Relaxed structures from a DFT study of these cases:
- an O vacancy with 2 N in place of 2 O beside it near the interface of amorphous HfO2 on amorphous InGa3Zn2O8
- an O vacancy near the interface of amorphous HfO2 on amorphous InGa3Zn2O8

They can include metastable forms and reference structures, such as a clean host or a free molecule. Learned potentials proposed many of the starting structures, and made any amorphous part.

A periodic cell (Ga30Hf40In10N2O157Zn20, charge +1, net moment 1 μB), relaxed in r2SCAN:
259
Lattice="11 0 0 0 11 0 0 0 25.96" pbc="T T T"
O 6.276 8.383 0.008
Ga 0.854 4.846 0.201
O 0.612 1.329 0.387
Ga 1.8 9.356 0.55
O 4.502 5.735 0.73
O 4.268 10.986 0.669
O 0.527 8.048 0.815
O 3.436 8.454 0.915
Zn 4.757 1.888 0.989
O 10.255 5.831 0.952
In 9.729 2.437 1.103
O 7.675 9.963 1.322
Zn 7.268 0.853 1.718
O 1.817 5.51 1.686
O 7.166 5.861 1.705
Zn 7.069 7.967 1.788
In 9.769 9.816 1.827
O 1.021 10.36 1.934
Ga 1.391 1.291 2.131
O 6.206 2.614 2.144
Zn 5.701 4.57 2.078
Ga 4.487 9.767 2.096
O 3.144 2.025 2.178
Ga 0.489 6.775 2.272
O 9.026 7.786 2.327
O 0.581 3.036 2.386
O 9.321 0.857 2.476
Ga 8.88 5.603 2.523
In 3.451 6.765 2.463
O 8.883 3.719 2.557
Zn 2.617 3.839 2.7
O 5.221 8.073 2.857
O 5.756 0.05 2.989
O 1.689 7.851 3.168
O 4.231 4.899 3.373
O 3.326 10.157 3.479
Zn 7.543 2.857 3.626
O 10.569 5.798 3.566
Zn 4.046 1.003 3.692
Ga 1.482 9.659 3.724
Ga 0.153 4.071 3.89
O 10.294 9.636 3.99
O 1.15 0.749 4.054
O 8.143 6.055 4.273
In 10.066 0.79 4.505
In 9.057 7.938 4.487
Ga 6.737 10.644 4.471
O 1.887 4.278 4.568
Ga 5.451 7.876 4.705
O 7.098 8.88 4.692
O 8.005 0.973 4.937
O 3.46 6.9 4.872
O 10.234 2.951 5.027
O 6.601 3.547 5.105
Ga 3.463 5.049 5.155
O 3.67 1.952 5.26
Ga 7.196 5.19 5.54
O 1.608 9.348 5.596
O 5.868 6.428 5.72
O 5.863 0.239 5.981
In 1.892 1.202 5.992
Zn 5.061 2.867 6.148
Ga 2.761 8.055 6.097
O 4.574 8.701 6.335
O 9.72 7.889 6.461
O 10.796 0.313 6.568
Zn 10.991 9.312 6.682
Ga 7.44 1.112 6.765
Ga 10.445 3.378 6.796
O 4.072 4.496 6.823
Ga 4.741 10.384 7.122
O 10.499 5.136 7.244
O 1.065 2.631 7.289
O 7.897 5.209 7.268
O 3.028 0.014 7.4
Zn 5.643 7.245 7.41
O 6.287 2.312 7.584
O 9.074 2.311 7.56
Ga 9.088 6.613 7.631
O 2.046 7.476 7.696
O 8.291 10.759 7.789
Zn 0.921 5.938 8.1
Ga 9.901 0.637 8.207
O 7.377 7.656 8.257
In 7.661 3.61 8.647
O 5.755 10.413 8.643
Ga 4.224 4.654 8.723
O 0.393 9.769 8.668
Zn 1.869 2.454 8.94
O 4.542 6.643 8.878
Ga 7.433 9.437 8.876
Ga 2.199 10.26 8.872
Zn 5.458 1.525 9.218
O 3.793 2.871 9.216
O 10.203 6.88 9.197
O 2.353 5.427 9.433
Ga 2.858 7.377 9.442
O 5.979 4.614 9.588
O 3.485 9.146 9.572
O 2.004 0.665 9.992
O 9.934 1.02 10.043
Ga 10.715 8.617 9.999
O 7.171 2.039 10.095
O 8.952 9.338 10.118
In 6.354 6.637 10.171
O 8.774 4.198 10.363
O 6.434 8.863 10.525
O 1.363 7.782 10.635
O 1.204 2.963 10.697
Ga 9.6 5.833 10.715
Ga 4.851 9.905 10.688
O 4.834 0.729 10.847
Ga 8.335 1 11.031
Zn 0.509 0.326 11.103
Ga 1.692 4.745 11.051
O 8.179 6.862 11.183
In 3.287 2.02 11.266
Zn 7.184 3.539 11.506
Ga 7.988 8.793 11.671
N 10.974 5.143 11.764
O 5.079 6.699 11.827
In 10.373 3.043 11.911
O 3.258 4.088 11.852
O 0.014 9.514 11.858
O 7.795 10.742 12.261
O 4.494 9.377 12.405
O 8.426 2.246 12.501
Ga 4.589 5.119 12.5
Ga 1.139 8.093 12.554
O 10.983 1.165 12.762
O 6.062 4.078 12.903
O 2.817 0.992 12.991
O 2.167 6.492 12.984
Zn 5.705 8.062 13.153
O 7.616 8.277 13.38
Zn 10.187 10.38 13.407
O 10.582 7.363 13.487
Zn 3.472 10.25 13.661
O 0.605 3.462 13.836
Hf 0.515 5.5 13.829
Hf 7.39 0.812 14.097
O 2.072 8.737 14.139
Hf 1.451 1.655 14.268
O 4.311 5.378 14.365
Zn 8.924 7.417 14.521
O 5.752 2.055 14.718
Hf 3.206 7.058 14.775
O 8.832 10.649 14.811
Hf 5.641 4.046 15.012
O 4.959 8.05 14.957
O 0.422 10.768 14.954
O 8.56 2.166 15.268
O 6.069 10.655 15.257
O 1.799 5.677 15.438
N 10.094 5.735 15.409
O 3.036 2.536 15.472
O 7.29 5.018 15.539
O 3.144 10.749 15.524
Hf 9.003 4.03 15.984
Hf 4.57 1.052 16.109
O 0.56 1.882 16.097
O 7.955 7.837 16.146
Hf 9.899 0.788 16.175
Hf 1.477 9.511 16.209
Hf 6.183 8.901 16.422
O 2.696 7.823 16.631
O 10.932 8.045 16.67
O 5.376 3.973 17.021
O 10.909 4.079 16.999
Hf 0.623 6.145 17.031
Hf 1.88 3.007 17.189
O 5.452 7.224 17.532
O 10.231 10.35 17.532
O 5.94 1.241 17.603
O 8.381 4.265 17.778
Hf 6.768 5.679 17.809
Hf 9.131 8.474 17.76
O 9.485 1.819 17.915
O 3.489 1.883 17.892
O 4.965 9.742 17.92
O 7.541 9.751 17.853
O 2.137 10.173 17.916
O 2.124 4.862 18.039
Hf 3.653 8.151 18.469
O 1.051 1.938 18.73
O 8.203 6.851 18.683
Hf 5.28 2.867 18.813
O 10.725 5.762 18.884
Hf 10.124 3.635 18.964
O 1.636 7.584 19.026
Hf 6.387 10.961 19.214
Hf 10.044 0.415 19.306
Hf 2.656 0.549 19.364
O 6.027 4.824 19.408
O 10.104 8.444 19.557
O 3.815 6.498 19.673
O 6.914 2.124 19.799
Hf 1.76 5.686 19.929
O 4.629 0.955 19.986
O 3.252 9.476 20.112
O 8.331 10.817 20.131
O 0.759 10.817 20.206
O 8.857 4.511 20.256
O 4.183 3.452 20.438
O 0.685 3.976 20.402
O 9.85 2.085 20.495
Hf 9.442 6.494 20.46
Hf 0.937 8.799 20.556
O 6.122 9.749 20.915
O 2.374 1.615 21.189
Hf 4.719 5.343 21.186
Hf 7.623 3.252 21.312
O 0.38 6.81 21.277
O 8.043 7.686 21.322
Hf 0.567 2.304 21.551
O 2.646 5.612 21.747
Hf 8.074 9.628 21.822
Hf 4.36 9.06 21.883
O 10.244 9.493 21.933
Hf 4.218 2.032 22.03
O 6.628 4.902 21.963
O 5.281 7.187 22.02
O 2.271 8.446 22.156
O 6.235 2.142 22.513
O 9.12 5.702 22.466
O 4.24 10.977 22.534
O 4.235 3.988 22.907
O 8.707 2.806 22.959
Hf 7.221 6.671 22.953
O 0.479 3.479 23.15
Hf 1.617 6.766 23.093
O 0.414 0.94 23.236
O 7.166 8.71 23.486
O 8.646 10.761 23.499
Hf 10.64 10.162 23.754
Hf 9.651 4.382 23.886
O 3.169 1.725 24.036
O 0.3 8.209 23.959
O 4.259 8.927 24.023
Hf 7.103 2.201 24.424
O 3.088 6.361 24.411
O 0.299 5.794 24.52
O 5.782 5.962 24.462
Hf 3.913 10.867 24.569
O 6.06 0.314 24.704
Hf 1.262 2.177 24.68
O 8.461 6.588 24.728
Hf 4.129 4.48 24.803
O 1.906 10.301 24.953
O 8.018 3.94 25.062
Hf 7.476 9.954 25.159
O 5.416 3.005 25.409
Hf 10.175 7.361 25.402
Hf 4.621 7.456 25.362
O 10.662 3.495 25.535
O 2.318 3.823 25.488
O 9.587 9.419 25.516
Zn 7.189 5.494 25.809
O 8.204 1.285 25.895

A periodic cell (Ga30Hf40In10N2O157Zn20, charge +2), relaxed in r2SCAN:
259
Lattice="11 0 0 0 11 0 0 0 25.96" pbc="T T T"
Ga 0.902 4.808 0.256
O 0.643 1.305 0.374
Ga 1.865 9.3 0.559
O 4.583 5.694 0.74
O 4.346 10.969 0.669
O 0.644 7.951 0.803
O 3.522 8.424 0.918
Zn 4.799 1.874 1.004
O 10.299 5.787 0.997
In 9.737 2.431 1.086
O 7.687 9.952 1.335
Zn 7.283 0.838 1.723
O 1.885 5.496 1.722
O 7.238 5.846 1.709
Zn 7.139 7.942 1.788
In 9.803 9.836 1.832
O 1.045 10.332 1.904
Ga 1.419 1.299 2.109
Zn 5.777 4.554 2.111
Ga 4.554 9.755 2.099
O 3.182 2.015 2.169
O 6.257 2.594 2.156
Ga 0.552 6.757 2.307
O 9.088 7.8 2.304
O 0.62 3.056 2.37
O 9.334 0.859 2.47
Ga 8.937 5.559 2.547
In 3.51 6.763 2.466
O 8.902 3.685 2.568
Zn 2.688 3.826 2.724
O 5.301 8.071 2.839
O 5.796 0.049 3.009
O 1.722 7.862 3.204
O 4.3 4.89 3.383
O 3.364 10.146 3.454
O 10.611 5.791 3.59
Zn 4.068 0.988 3.694
Zn 7.584 2.813 3.663
Ga 1.506 9.692 3.693
Ga 0.225 4.07 3.905
O 1.175 0.77 4.009
O 10.323 9.657 3.995
O 8.181 6.058 4.278
In 10.085 0.827 4.492
In 9.09 7.948 4.466
Ga 6.756 10.66 4.511
O 1.953 4.308 4.575
Ga 5.507 7.885 4.692
O 7.142 8.897 4.706
O 3.549 6.934 4.81
O 8.016 1.011 4.944
O 10.274 2.972 5.033
O 6.624 3.554 5.111
Ga 3.538 5.078 5.157
O 3.689 1.945 5.253
Ga 7.231 5.189 5.549
O 1.669 9.462 5.574
O 5.897 6.426 5.702
O 5.873 0.263 6.011
In 1.904 1.202 5.984
Ga 2.806 8.122 5.978
Zn 5.082 2.859 6.141
O 4.606 8.745 6.323
O 9.774 7.915 6.425
O 10.799 0.375 6.515
Zn -0.001 9.384 6.582
Ga 7.454 1.14 6.791
Ga 10.481 3.382 6.813
O 4.104 4.494 6.829
O 10.507 5.152 7.242
Ga 4.731 10.414 7.165
O 1.109 2.647 7.284
O 7.904 5.236 7.296
Zn 5.709 7.277 7.376
O 3.029 0.097 7.467
O 2.084 7.463 7.526
O 9.108 2.342 7.605
O 6.306 2.358 7.603
Ga 9.09 6.66 7.59
O 8.327 10.775 7.76
Zn 0.998 5.92 7.98
Ga 9.939 0.627 8.222
O 7.399 7.72 8.223
O 0.313 9.96 8.625
In 7.71 3.637 8.691
Ga 4.223 4.66 8.725
O 5.803 10.526 8.652
O 4.598 6.665 8.822
Ga 7.405 9.484 8.851
Ga 2.172 10.361 8.946
Zn 1.847 2.508 8.983
O 10.128 6.966 9.147
Zn 5.439 1.572 9.227
Ga 2.931 7.456 9.223
O 3.775 2.883 9.286
O 2.409 5.487 9.357
O 3.565 9.247 9.447
O 6 4.622 9.611
Ga 10.608 8.694 9.843
O 1.904 0.749 10.113
O 9.867 1.024 10.087
O 7.161 2.072 10.093
O 8.86 9.413 10.128
In 6.291 6.644 10.207
O 1.44 8.036 10.226
O 0.825 3.292 10.43
O 8.863 4.232 10.505
O 6.325 8.833 10.517
Ga 9.582 5.945 10.705
Ga 4.803 9.926 10.739
O 4.815 0.757 10.87
Ga 8.24 0.915 11.044
Ga 1.603 4.862 10.964
Zn 0.415 0.151 11.199
O 8.123 6.91 11.186
In 3.283 2.013 11.372
Zn 7.051 3.479 11.551
In 10.2 2.901 11.697
N 0.185 5.944 11.658
Ga 7.873 8.81 11.679
O 3.098 4.1 11.81
O 4.986 6.717 11.842
O 10.969 9.289 11.826
Ga 1.045 7.717 12.026
O 7.522 10.677 12.179
O 8.271 2.187 12.504
Ga 4.385 5.175 12.538
O 4.336 9.474 12.469
O 10.782 1.103 12.683
O 5.857 4.075 12.846
O 2.563 1.002 13.022
O 2.26 6.691 12.97
Zn 5.521 8.105 13.16
O 0.537 3.64 13.301
O 7.454 8.219 13.392
Hf 0.319 5.602 13.783
Zn 10.339 9.648 13.761
Zn 3.227 10.288 13.768
O 10.475 7.642 13.89
Hf 7.184 0.669 14.049
Hf 1.057 1.785 14.155
O 5.425 1.879 14.444
O 4.148 5.309 14.419
Zn 8.601 7.073 14.402
O 1.98 8.803 14.426
N 9.413 5.3 14.454
O 8.768 10.523 14.667
Hf 3.117 7.105 14.821
Hf 5.475 3.875 14.928
O 4.915 8.015 15.001
O 0.391 10.925 15.111
O 6.004 10.587 15.332
O 8.007 1.974 15.377
O 10.501 2.334 15.392
O 1.544 5.804 15.374
O 2.436 2.366 15.539
O 3.16 10.665 15.706
Hf 9.034 3.787 15.794
O 7.021 4.726 15.764
Hf 9.611 0.713 16.082
Hf 4.55 1.061 16.146
O 7.893 7.578 16.244
Hf 1.416 9.552 16.335
Hf 6.189 8.843 16.481
O 4.733 3.232 16.681
O 10.941 7.898 16.746
O 2.663 7.662 16.776
O 0.207 4.154 16.998
Hf 1.998 3.059 17.329
Hf 0.995 6.229 17.286
O 5.466 7.155 17.541
O 10.368 10.316 17.462
O 5.937 1.089 17.627
O 8.739 4.475 17.58
Hf 7.038 5.782 17.62
O 7.661 9.762 17.735
Hf 9.226 8.425 17.779
O 9.358 1.791 17.857
O 3.405 1.67 18.021
O 5.085 9.605 18.082
O 2.213 9.973 18.073
O 2.409 4.89 18.16
O 0.842 1.901 18.524
Hf 3.753 8.042 18.541
Hf 5.294 2.747 18.745
Hf 10.217 3.606 18.841
O 6.129 4.573 18.82
O 8.307 6.871 18.762
O 10.863 5.719 18.952
O 1.725 7.458 19.106
Hf 10.148 0.445 19.202
Hf 6.501 10.9 19.248
Hf 2.787 0.364 19.473
O 10.217 8.406 19.558
O 6.977 2.023 19.776
O 3.928 6.45 19.837
O 4.725 0.881 20.063
Hf 1.839 5.598 20.09
O 8.47 10.722 20.089
O 8.908 4.45 20.153
O 3.355 9.397 20.196
O 0.815 10.819 20.234
O 0.796 3.865 20.351
O 9.879 2.059 20.478
O 4.373 3.453 20.457
Hf 9.528 6.405 20.467
Hf 0.981 8.77 20.604
O 6.239 9.715 20.984
O 2.438 1.643 21.131
Hf 7.739 3.164 21.248
Hf 4.735 5.297 21.349
O 0.456 6.758 21.346
O 8.166 7.645 21.343
Hf 0.59 2.23 21.557
O 6.709 4.874 21.794
Hf 8.203 9.585 21.825
O 2.685 5.524 21.895
Hf 4.463 9.015 21.938
Hf 4.298 1.989 22.026
O 10.376 9.435 21.973
O 5.377 7.148 22.111
O 2.337 8.41 22.212
O 9.176 5.594 22.416
O 6.304 2.113 22.496
O 4.27 10.942 22.546
Hf 7.317 6.619 22.934
O 8.748 2.775 22.971
O 4.317 3.937 22.963
O 0.508 3.437 23.139
O 0.506 0.893 23.241
Hf 1.667 6.759 23.182
O 7.319 8.641 23.511
O 8.751 10.722 23.51
Hf 10.738 10.124 23.801
Hf 9.69 4.356 23.913
O 3.215 1.698 24.045
O 0.34 8.167 24.02
O 4.354 8.905 24.061
Hf 7.153 2.151 24.406
O 5.872 5.894 24.463
O 3.17 6.339 24.459
O 0.355 5.758 24.568
Hf 3.958 10.847 24.584
O 6.117 0.267 24.667
Hf 1.31 2.172 24.677
O 8.575 6.423 24.691
Hf 4.189 4.439 24.866
O 1.958 10.245 24.96
O 8.089 3.844 25.126
Hf 7.549 9.936 25.154
O 5.474 2.953 25.418
Hf 4.723 7.412 25.369
O 10.719 3.47 25.544
O 2.371 3.795 25.524
Hf 10.213 7.317 25.458
O 9.649 9.381 25.567
Zn 7.255 5.421 25.821
O 8.238 1.203 25.892
O 6.403 8.319 25.954

A periodic cell (Ga30Hf40In10N2O157Zn20, charge +2), relaxed in r2SCAN:
259
Lattice="11 0 0 0 11 0 0 0 25.96" pbc="T T T"
O 6.253 8.394 0.012
Ga 0.844 4.835 0.184
O 0.608 1.329 0.39
Ga 1.786 9.359 0.546
O 4.491 5.731 0.735
O 4.272 10.986 0.672
O 10.254 5.834 0.939
O 0.454 8.102 0.854
O 3.415 8.449 0.91
Zn 4.754 1.888 0.984
In 9.735 2.43 1.103
O 7.671 9.953 1.305
Zn 7.262 0.839 1.708
O 1.813 5.517 1.664
O 7.165 5.854 1.686
Zn 7.068 7.958 1.757
In 9.789 9.791 1.804
O 1.048 10.376 1.938
Ga 1.398 1.298 2.128
O 6.207 2.61 2.147
Zn 5.694 4.567 2.056
Ga 4.489 9.763 2.09
O 3.149 2.033 2.179
Ga 0.496 6.773 2.264
O 8.974 7.778 2.33
O 0.579 3.042 2.385
O 9.312 0.832 2.462
O 8.872 3.716 2.548
Ga 8.875 5.602 2.52
In 3.453 6.764 2.458
Zn 2.612 3.849 2.691
O 5.23 8.073 2.839
O 5.775 0.053 2.982
O 1.694 7.849 3.165
O 4.236 4.892 3.369
O 3.346 10.154 3.487
Zn 7.541 2.852 3.631
O 10.565 5.804 3.553
Zn 4.051 1.006 3.689
Ga 1.493 9.663 3.713
Ga 0.152 4.076 3.893
O 10.298 9.619 3.967
O 1.149 0.755 4.051
O 8.144 6.036 4.279
In 10.065 0.776 4.489
In 9.045 7.934 4.486
Ga 6.735 10.643 4.48
O 1.887 4.296 4.561
Ga 5.45 7.868 4.692
O 7.091 8.878 4.703
O 8.008 0.972 4.932
O 3.479 6.912 4.851
O 10.221 2.95 5.016
O 6.616 3.518 5.138
Ga 3.47 5.057 5.148
O 3.666 1.939 5.267
Ga 7.196 5.176 5.551
O 1.621 9.377 5.588
O 5.865 6.415 5.706
O 5.867 0.249 5.992
In 1.884 1.186 5.995
Ga 2.766 8.068 6.069
Zn 5.048 2.865 6.155
O 4.575 8.707 6.332
O 9.73 7.885 6.451
O 10.784 0.309 6.558
Zn 0.002 9.308 6.672
Ga 7.454 1.131 6.76
Ga 10.423 3.369 6.787
O 4.066 4.499 6.82
Ga 4.732 10.389 7.12
O 10.494 5.127 7.24
O 1.043 2.62 7.283
O 7.893 5.198 7.284
O 3.029 0.035 7.426
Zn 5.653 7.247 7.389
O 6.275 2.308 7.606
O 9.055 2.308 7.568
Ga 9.092 6.606 7.614
O 2.038 7.463 7.649
O 8.286 10.767 7.787
Zn 0.934 5.91 8.081
Ga 9.907 0.625 8.21
O 7.386 7.655 8.229
O 5.75 10.411 8.65
In 7.649 3.608 8.681
Ga 4.204 4.655 8.723
O 0.391 9.785 8.66
Ga 7.441 9.428 8.85
Zn 1.829 2.496 8.943
O 4.552 6.662 8.864
Ga 2.187 10.314 8.908
Zn 5.455 1.529 9.203
O 3.786 2.844 9.176
O 10.193 6.874 9.189
O 2.366 5.438 9.415
Ga 2.865 7.391 9.373
O 5.955 4.611 9.582
O 3.465 9.167 9.579
O 1.937 0.707 10.035
Ga 10.71 8.614 9.974
O 9.927 1.033 10.05
O 7.142 2.026 10.132
O 8.946 9.35 10.096
In 6.344 6.628 10.152
O 8.757 4.166 10.411
O 6.438 8.836 10.5
O 1.378 7.754 10.564
Ga 4.877 9.898 10.643
O 1.212 3.084 10.671
Ga 9.573 5.824 10.687
O 4.798 0.725 10.788
Ga 8.331 0.953 11.034
Ga 1.736 4.86 11.109
Zn 0.444 0.266 11.162
In 3.275 2.062 11.236
O 8.17 6.863 11.16
Zn 7.172 3.465 11.614
Ga 7.993 8.79 11.647
In 10.401 3.038 11.849
O 3.334 4.127 11.752
N 10.941 5.186 11.77
O 0.011 9.472 11.809
O 5.15 6.684 11.868
O 7.719 10.701 12.238
O 4.583 9.406 12.397
O 8.478 2.187 12.492
Ga 4.649 5.092 12.524
Ga 1.223 8.059 12.451
O 0.113 1.262 12.752
O 2.13 6.421 12.892
O 2.999 1.035 13.002
O 5.989 3.936 12.988
Zn 5.761 8.054 13.153
O 7.701 8.207 13.375
O 10.656 7.606 13.587
Zn 10.236 9.652 13.672
Zn 3.525 10.247 13.658
O 0.86 3.506 13.824
Hf 0.46 5.46 13.823
O 2.167 8.734 13.992
Hf 7.46 0.729 14.097
Hf 1.51 1.593 14.173
O 4.23 5.356 14.345
Zn 8.877 7.183 14.527
Hf 3.2 7.07 14.729
O 5.878 1.948 14.816
O 8.876 10.546 14.825
O 5 7.986 14.927
O 0.443 10.669 14.878
Hf 5.303 3.852 15.132
O 8.671 2.084 15.214
N 9.918 5.619 15.243
O 6.093 10.545 15.22
O 1.72 5.8 15.408
O 3.379 2.644 15.518
O 3.065 10.794 15.479
O 7.061 4.861 15.632
Hf 8.836 3.979 15.94
O 0.755 1.775 16.049
Hf 10.003 0.749 16.103
O 7.947 7.743 16.146
Hf 4.663 0.885 16.161
Hf 1.456 9.481 16.264
Hf 6.202 8.831 16.416
O 2.787 7.914 16.568
O 10.913 7.921 16.664
O 10.83 3.94 16.942
Hf 0.436 5.957 16.949
Hf 1.968 2.943 17.183
O 5.251 4.016 17.159
O 10.349 10.275 17.452
O 6.024 1.248 17.619
O 5.46 7.233 17.583
Hf 9.142 8.409 17.746
O 8.36 4.214 17.799
Hf 6.724 5.611 17.812
O 7.567 9.704 17.838
O 4.949 9.814 17.794
O 9.532 1.715 17.87
O 3.528 1.783 17.893
O 2.169 10.129 17.931
O 2.044 4.832 17.953
Hf 3.652 8.155 18.45
O 1.117 1.912 18.709
O 8.212 6.798 18.675
Hf 5.288 2.822 18.856
Hf 10.121 3.556 18.93
O 10.713 5.724 18.869
O 1.666 7.601 19.049
Hf 6.434 10.95 19.209
Hf 10.071 0.325 19.26
Hf 2.696 0.51 19.377
O 6.088 4.756 19.48
O 10.096 8.443 19.544
O 3.804 6.421 19.606
O 6.944 2.085 19.828
Hf 1.752 5.673 19.873
O 4.668 0.938 19.995
O 3.333 9.464 20.1
O 8.353 10.778 20.107
O 0.786 10.777 20.189
O 8.903 4.457 20.28
O 9.908 2.003 20.43
O 4.162 3.427 20.443
O 0.702 3.937 20.363
Hf 9.429 6.453 20.453
Hf 0.927 8.771 20.563
O 6.139 9.731 20.89
O 2.391 1.563 21.191
Hf 4.697 5.332 21.172
Hf 7.584 3.281 21.307
O 0.364 6.78 21.26
O 8.05 7.665 21.325
Hf 0.585 2.27 21.512
O 2.631 5.604 21.709
Hf 8.079 9.611 21.804
Hf 4.386 9.056 21.88
O 10.248 9.469 21.929
Hf 4.214 2.021 22.047
O 6.599 4.907 22
O 5.264 7.176 21.996
O 2.281 8.428 22.134
O 6.218 2.151 22.53
O 9.094 5.691 22.49
O 4.267 10.969 22.546
O 8.704 2.774 22.917
O 4.209 3.984 22.907
Hf 7.201 6.672 22.955
O 0.491 3.449 23.122
Hf 1.617 6.75 23.07
O 0.414 0.924 23.226
O 7.097 8.73 23.449
O 8.643 10.742 23.484
Hf 10.645 10.149 23.745
Hf 9.68 4.323 23.832
O 3.174 1.715 24.038
O 0.326 8.203 23.965
O 4.24 8.915 24.028
Hf 7.094 2.205 24.417
O 3.077 6.347 24.404
O 0.285 5.779 24.497
O 5.767 5.965 24.468
Hf 3.916 10.854 24.572
O 6.065 0.316 24.713
Hf 1.263 2.154 24.67
O 8.41 6.702 24.744
Hf 4.118 4.473 24.799
O 8.026 3.957 25.011
O 1.9 10.311 24.954
Hf 7.473 9.936 25.119
O 5.42 3.009 25.413
Hf 10.172 7.348 25.383
Hf 4.598 7.446 25.36
O 10.657 3.481 25.519
O 2.309 3.81 25.482
O 9.581 9.424 25.499
Zn 7.209 5.498 25.784
O 8.193 1.299 25.911
